Relaxed structures: R-3m PdCoO2(01-15) on Ia-3 In2O3(100)

5 cells of PdCoO2(01-15) on 1 of In2O3(100), with [5-501] along [001]; the film is strained by +1.9% and +0.0% in the plane and −0.7% along its normal. The learned potential PET-MAD placed the film on the substrate, for up to three pairs of terminations. DFT then relaxed up to 6 Å on each side of the interface, with the rest of the substrate held and the rest of the film rigid, and the same atoms of each slab alone.

The interface (Co30In64O156Pd30), relaxed in r2SCAN+rVV10:
280
Lattice="10.1503 0 0 0 10.1503 0 0 0 48" pbc="T T F"
O 9.063 6.175 7.312
In 9.81 7.582 8.52
In 8.007 5.124 8.729
In 4.911 7.549 8.838
O 1.586 8.314 8.964
In 2.464 0.05 9.053
O 6.762 7.004 9.072
O 3.758 1.6 9.417
O 9.254 3.575 9.527
O 6.848 0.972 9.611
O 3.711 6.112 9.618
O 8.887 9.05 9.608
O 6.502 4.15 9.801
O 4.015 9.008 9.919
O 1.096 1.173 10.062
O 9.12 6.37 10.191
In 7.719 2.528 10.638
In 5.231 0.528 10.753
In 2.558 7.486 10.866
In 7.685 7.775 10.915
In 2.567 2.405 10.983
In 5.186 5.231 10.951
In 10.078 9.917 11.037
In 10.044 4.728 11.063
O 6.163 8.992 11.833
O 9.011 1.278 11.926
O 3.969 3.799 11.855
O 1.167 6.225 11.874
O 1.588 8.976 12.118
O 3.58 1.018 12.233
O 1.238 3.496 12.226
O 6.661 6.248 12.171
O 6.303 1.668 12.294
O 8.538 3.937 12.297
O 3.912 6.586 12.319
O 8.939 8.676 12.451
In 7.537 0.091 13.096
In 2.576 5.068 13.105
In 0.34 7.61 13.434
In 5.429 7.638 13.402
In 4.767 2.494 13.454
In 9.784 2.545 13.452
In 7.593 5.089 13.769
In 2.547 10.12 13.759
O 1.201 1.568 14.532
O 6.276 3.507 14.532
O 8.949 6.643 14.532
O 3.874 8.582 14.532
O 8.582 1.111 14.622
O 3.507 3.964 14.622
O 1.568 6.186 14.622
O 6.643 9.04 14.622
O 3.964 1.201 14.99
O 9.04 3.874 14.99
O 6.186 6.276 14.99
O 1.111 8.949 14.99
In 0 0.34 15.959
In 2.538 2.538 15.959
In 7.613 2.538 15.959
In 5.075 4.735 15.959
In 0 5.415 15.959
In 2.538 7.613 15.959
In 7.613 7.613 15.959
In 5.075 9.81 15.959
O 6.186 1.201 16.929
O 1.111 3.874 16.929
O 3.964 6.276 16.929
O 9.04 8.949 16.929
O 1.568 1.111 17.296
O 6.643 3.964 17.296
O 8.582 6.186 17.296
O 3.507 9.04 17.296
O 8.949 1.568 17.386
O 3.874 3.507 17.386
O 1.201 6.643 17.386
O 6.276 8.582 17.386
In 7.613 0 18.156
In 2.538 5.075 18.156
In 0.34 2.538 18.497
In 5.415 2.538 18.497
In 4.735 7.613 18.497
In 9.81 7.613 18.497
In 2.538 0 18.837
In 7.613 5.075 18.837
O 3.874 1.568 19.608
O 8.949 3.507 19.608
O 6.276 6.643 19.608
O 1.201 8.582 19.608
O 6.643 1.111 19.698
O 1.568 3.964 19.698
O 3.507 6.186 19.698
O 8.582 9.04 19.698
O 1.111 1.201 20.065
O 6.186 3.874 20.065
O 9.04 6.276 20.065
O 3.964 8.949 20.065
In 5.075 0.34 21.034
In 2.538 2.538 21.034
In 7.613 2.538 21.034
In 0 4.735 21.034
In 5.075 5.415 21.034
In 2.538 7.613 21.034
In 7.613 7.613 21.034
In 0 9.81 21.034
O 9.04 1.201 22.004
O 3.964 3.874 22.004
O 1.111 6.276 22.004
O 6.186 8.949 22.004
O 3.507 1.111 22.371
O 8.582 3.964 22.371
O 6.643 6.186 22.371
O 1.568 9.04 22.371
O 6.276 1.568 22.461
O 1.201 3.507 22.461
O 3.874 6.643 22.461
O 8.949 8.582 22.461
In 7.627 0.037 23.231
In 2.564 5.05 23.248
In 5.442 7.586 23.549
In 9.823 2.545 23.591
In 4.747 2.554 23.558
In 0.363 7.601 23.565
In 7.643 5.084 23.925
In 2.573 10.12 23.876
O 6.299 3.529 24.635
O 1.236 1.516 24.652
O 1.611 6.206 24.738
O 3.917 8.559 24.663
O 6.685 9.044 24.726
O 3.563 3.92 24.792
O 9.005 6.661 24.842
O 8.566 1.168 24.887
O 3.994 1.161 25.091
O 9.104 3.887 25.109
O 6.253 6.296 25.132
O 1.192 8.896 25.119
In 0.054 0.245 25.999
In 5.122 9.777 26.007
In 2.641 2.418 26.138
In 0.136 5.412 26.096
In 2.629 7.587 26.12
In 7.63 7.67 26.088
In 7.54 2.698 26.165
In 5.11 4.723 26.159
O 1.46 3.938 26.889
O 3.954 6.204 27.006
O 8.974 9.08 27.032
O 6.08 1.155 27.089
O 6.657 4.171 27.39
O 3.505 9.176 27.369
O 1.215 1.222 27.483
O 1.294 6.684 27.547
O 6.344 8.53 27.503
O 3.89 3.259 27.734
O 9.373 4.704 27.817
In 7.595 0.052 28.119
O 8.349 2.057 28.07
In 0.105 2.898 28.209
In 2.65 5.148 28.2
In 4.89 1.756 28.883
Pd 4.778 8.742 28.863
Pd 2.519 10.017 28.9
Pd 0.541 7.614 29.177
Pd 7.085 3.349 29.341
Pd 8.736 5.685 29.33
O 2.057 4.335 30.145
O 8.082 0.206 30.188
O 4.046 6.245 30.188
O 0.039 2.312 30.262
Co 9.985 0.408 30.439
O 6.025 8.324 30.378
O 1.705 0.577 30.549
Co 1.894 2.438 30.47
Co 3.953 4.426 30.469
O 5.85 4.54 30.502
Co 5.908 6.46 30.464
Co 7.922 8.505 30.501
O 3.78 2.54 30.555
O 9.808 8.677 30.568
O 7.766 6.675 30.654
Pd 6.918 1.419 31.324
Pd 0.84 5.513 31.316
Pd 2.872 7.458 31.313
Pd 8.996 3.482 31.395
Pd 4.931 9.496 31.526
O 10.108 0.288 32.309
O 2 2.318 32.33
O 4.035 4.327 32.316
O 6.026 6.344 32.326
Co 1.856 0.411 32.428
Co 3.892 2.441 32.433
Co 5.928 4.46 32.416
O 8.078 8.418 32.369
Co 9.975 8.543 32.434
O 3.738 0.56 32.547
O 5.783 2.573 32.514
O 7.811 4.624 32.532
Co 7.931 6.517 32.475
O 9.83 6.65 32.524
O 1.724 8.665 32.498
Pd 8.942 1.461 33.406
Pd 0.824 3.497 33.404
Pd 2.845 5.512 33.39
Pd 4.852 7.52 33.419
Pd 6.911 9.598 33.432
O 1.956 0.308 34.3
O 3.993 2.347 34.306
O 6.021 4.374 34.296
O 8.06 6.396 34.335
O 10.089 8.432 34.307
Co 3.847 0.455 34.42
Co 5.887 2.481 34.412
Co 7.916 4.508 34.417
Co 9.95 6.539 34.414
Co 1.827 8.566 34.404
O 5.736 0.602 34.529
O 7.773 2.622 34.523
O 9.805 4.653 34.522
O 1.687 6.679 34.516
O 3.709 8.712 34.524
Pd 0.783 1.494 35.41
Pd 2.813 3.524 35.41
Pd 4.843 5.554 35.41
Pd 6.873 7.584 35.41
Pd 8.903 9.614 35.41
O 3.956 0.35 36.287
O 5.986 2.38 36.287
O 8.016 4.41 36.287
O 10.046 6.44 36.287
O 1.926 8.47 36.287
Co 5.848 0.486 36.41
Co 7.878 2.516 36.41
Co 9.908 4.546 36.41
Co 1.788 6.576 36.41
Co 3.818 8.606 36.41
O 7.73 0.635 36.521
O 9.76 2.665 36.521
O 1.64 4.695 36.521
O 3.67 6.725 36.521
O 5.7 8.755 36.521
Pd 2.782 1.527 37.383
Pd 4.812 3.557 37.383
Pd 6.842 5.587 37.383
Pd 8.872 7.617 37.383
Pd 0.751 9.647 37.383
O 5.95 0.387 38.302
O 7.98 2.417 38.302
O 10.01 4.447 38.302
O 1.89 6.477 38.302
O 3.92 8.507 38.302
Co 7.842 0.524 38.423
Co 9.872 2.554 38.423
Co 1.752 4.585 38.423
Co 3.782 6.614 38.423
Co 5.812 8.645 38.423
O 9.727 0.671 38.487
O 1.607 2.701 38.487
O 3.637 4.731 38.487
O 5.667 6.761 38.487
O 7.697 8.791 38.487
Pd 4.734 1.604 39.347
Pd 6.764 3.634 39.347
Pd 8.794 5.664 39.347
Pd 0.674 7.694 39.347
Pd 2.704 9.724 39.347
O 8.033 0.339 40.272
Co 9.914 0.487 40.294
O 10.062 2.369 40.272
Co 1.794 2.517 40.294
O 1.942 4.399 40.272
Co 3.824 4.547 40.294
O 3.972 6.429 40.272
Co 5.854 6.577 40.294
O 6.002 8.459 40.272
Co 7.884 8.607 40.294
O 1.595 0.685 40.499
O 3.625 2.715 40.499
O 5.656 4.745 40.499
O 7.686 6.775 40.499
O 9.716 8.805 40.499
